Relaxed point defects in Li2MgHfO4 (P2/c)

Each is one defect in a periodic cell, named by the atoms that it adds and removes. Nearby atoms may have rearranged, and its site needn't be the most stable one. Unless it was free, the lattice is the bulk crystal's, which may come from another functional.

One O vacancy (Hf12Li24Mg12O47), relaxed in r2SCAN:
95
Lattice="1.3687 0 10.052 7.0677 -6.1531 -4.7773 12.7667 0 -19.6066" pbc="T T T"
O 19.124 -5.417 -19.458
O 16.709 -3.851 -19.441
Li 14.873 -3.657 -18.294
Hf 17.46 -5.29 -18.206
O 12.995 -0.754 -17.145
O 15.793 -5.407 -16.96
O 15.764 -2.289 -16.969
Hf 11.324 -0.861 -15.908
Li 13.928 -5.269 -15.821
Li 13.93 -2.479 -15.847
Mg 16.513 -3.824 -15.735
Li 19.093 -5.272 -15.637
O 12.08 -2.299 -14.67
O 17.23 -5.414 -14.51
O 14.817 -3.848 -14.498
Li 12.995 -3.618 -13.368
Mg 10.383 -2.318 -13.43
Hf 15.56 -5.295 -13.265
Mg 15.568 -2.324 -13.27
Li 12.961 -0.874 -13.344
Li 18.158 -3.663 -13.185
O 11.141 -3.845 -12.201
O 11.107 -0.735 -12.208
O 13.895 -5.417 -12.019
O 16.307 -3.855 -12.03
O 13.858 -2.303 -12.039
O 19.063 -5.417 -11.858
Hf 9.443 -0.854 -10.958
Li 12.019 -5.291 -10.864
Li 12.018 -2.52 -10.869
Mg 14.606 -3.832 -10.796
Hf 14.595 -0.861 -10.802
Li 17.186 -5.277 -10.705
O 10.162 -5.426 -9.722
O 10.186 -2.304 -9.731
O 7.778 -0.736 -9.711
O 15.327 -5.416 -9.567
O 12.909 -3.856 -9.558
O 15.354 -2.302 -9.567
O 12.94 -0.74 -9.544
Mg 8.492 -2.322 -8.487
Li 11.074 -3.645 -8.399
Li 11.082 -0.863 -8.414
Hf 13.656 -5.3 -8.322
Mg 13.656 -2.328 -8.324
O 9.238 -3.853 -7.251
O 9.21 -0.737 -7.262
O 6.795 -2.3 -7.248
O 11.996 -5.413 -7.071
O 14.407 -3.854 -7.092
O 11.952 -2.309 -7.082
Mg 7.537 -3.832 -6.017
Hf 7.542 -0.856 -6.017
Li 10.119 -5.295 -5.891
Mg 12.714 -3.833 -5.85
Li 10.12 -2.519 -5.944
O 8.257 -5.426 -4.807
O 5.852 -3.864 -4.772
O 8.288 -2.301 -4.784
O 5.873 -0.737 -4.774
O 13.457 -5.435 -4.635
O 11.009 -3.863 -4.591
O 11.036 -0.732 -4.602
Li 4.006 -0.892 -3.624
Hf 6.618 -5.303 -3.534
Li 9.171 -3.578 -3.475
Mg 6.585 -2.325 -3.546
Li 9.169 -0.853 -3.456
Hf 11.795 -5.283 -3.367
O 2.133 -0.747 -2.491
O 7.337 -3.851 -2.302
O 4.893 -2.301 -2.309
O 7.308 -0.742 -2.331
O 10.054 -2.281 -2.144
Li 3.057 -2.513 -1.172
Mg 5.63 -3.826 -1.077
Hf 5.644 -0.856 -1.07
Li 8.225 -2.51 -0.994
Li 8.142 -5.26 -0.882
Mg 10.798 -3.835 -0.91
O 6.387 -2.302 0.161
O 3.978 -0.727 0.168
O 9.102 -3.85 0.345
Li 2.141 -0.926 1.249
Mg 4.692 -2.312 1.4
Li 7.274 -3.626 1.496
Li 7.286 -0.874 1.47
Hf 9.866 -5.295 1.57
O 5.441 -3.849 2.632
O 5.419 -0.734 2.627
O 8.189 -5.42 2.806
Hf 3.748 -0.85 3.87
Li 6.323 -2.506 3.961
O 4.508 -2.307 5.104
O 2.077 -0.722 5.092
